Relaxed surfaces of Ni3In2Se2 (R-3m)

Miller indices refer to the conventional cell with roughly a = 5.4 Å, c = 14.2 Å. A slab's termination, or an adsorbate's site, needn't be the most stable one. Unless it was free, the lattice is the bulk crystal's, which may come from another functional.

A (0001) slab (12 In, 18 Ni and 12 Se atoms), relaxed in r2SCAN:
42
Lattice="5.4209 0 0 0 9.3893 0 0 0 28.4876" pbc="T T F"
In 0 0.027 7.168
Se 2.71 7.696 7.825
Se 0 3.252 7.852
Ni 0 1.613 9.499
In 2.71 1.588 9.482
In 0 6.245 9.51
Ni 1.396 8.585 9.519
Ni 4.025 8.585 9.519
Ni 1.297 3.882 9.633
Ni 4.124 3.882 9.633
Ni 2.71 6.324 9.656
Se 0 0.011 11.089
Se 2.71 4.681 11.175
In 0 3.131 11.913
In 2.71 7.825 11.908
Se 2.71 1.551 12.587
Se 0 6.273 12.615
In 0 0 14.244
Ni 2.71 0 14.244
Ni 1.356 2.342 14.227
Ni 4.065 2.342 14.227
Ni 0 4.695 14.244
In 2.71 4.695 14.244
Ni 1.356 7.048 14.261
Ni 4.065 7.048 14.261
Se 0 3.117 15.873
Se 2.71 7.838 15.901
In 2.71 1.565 16.58
In 0 6.258 16.574
Se 2.71 4.708 17.313
Se 0 9.378 17.399
Ni 2.71 3.065 18.832
Ni 1.297 5.508 18.855
Ni 4.124 5.508 18.855
Ni 1.396 0.804 18.969
Ni 4.025 0.804 18.969
In 0 3.144 18.977
Ni 0 7.777 18.988
In 2.71 7.801 19.006
Se 0 6.137 20.635
Se 2.71 1.694 20.663
In 0 9.363 21.319

A (0001) slab (6 In, 9 Ni and 6 Se atoms), relaxed in r2SCAN with the first 7 atoms held:
21
Lattice="5.4209 0 0 -2.7105 4.6947 0 0 0 27.7684" pbc="T T F"
In 0 3.13 11.886
Se 2.71 1.565 12.605
In 0 0 14.244
Ni 2.71 0 14.244
Ni -1.355 2.347 14.244
Ni 1.355 2.347 14.244
Se 0 3.13 15.882
In 0 0 7.141
Se 0 3.13 7.793
Ni 0 1.609 9.552
In 2.71 1.565 9.552
Ni -1.317 3.89 9.552
Ni 1.317 3.89 9.552
Se 0 0 11.116
In 2.71 1.565 16.579
Se 0 0 17.332
Ni 1.414 0.816 18.879
Ni 4.007 0.816 18.879
Ni 2.71 3.062 18.879
In 0 3.13 19.07
Se 2.71 1.565 20.611
